Relaxed surfaces of ScInTe3 (R3m)

Miller indices refer to the conventional cell with roughly a = 4.2 Å, c = 33.2 Å. A slab's termination, or an adsorbate's site, needn't be the most stable one. Unless it was free, the lattice is the bulk crystal's, which may come from another functional.

A (0001) slab (1 In, 1 Sc and 3 Te atoms), relaxed in r2SCAN with the first atom held:
5
Lattice="4.3148 0 0 -2.1574 3.7367 0 0 0 22.1286" pbc="T T F"
Te 2.157 1.246 10.597
Te 0 0 7.464
Sc 0 2.491 8.896
In 2.157 1.246 13.315
Te 0 0 14.677

A (1 0 -1 10) slab (6 In, 6 Sc and 18 Te atoms), relaxed in r2SCAN with the first 15 atoms held:
30
Lattice="4.3148 0 0 0 16.3381 0 0 0 30.0836" pbc="T T F"
Te 0 3.924 12.174
Te 0 10.363 12.286
In 2.157 8.549 12.499
Sc 2.157 1.89 12.644
Te 0 16.326 12.961
Te 2.157 6.772 14.592
Te 2.157 13.212 14.705
In 0 11.398 14.917
Sc 0 4.739 15.062
Te 2.157 2.837 15.379
Te 0 9.621 17.01
Te 0 16.061 17.123
In 2.157 14.247 17.335
Sc 2.157 7.588 17.481
Te 0 5.685 17.797
Te 0 4.694 7.392
In 2.157 2.911 7.927
Te 2.157 0.804 9.663
Te 2.157 7.513 9.833
In 0 5.714 10.098
Te 2.157 13.461 10.344
Sc 0 15.189 10.396
Te 2.157 12.266 19.218
In 0 0.845 19.843
Te 2.157 2.545 19.912
Sc 0 10.316 19.936
Te 2.157 8.443 20.23
Te 0 15.192 21.828
Sc 2.157 13.257 21.852
Te 0 11.453 22.588
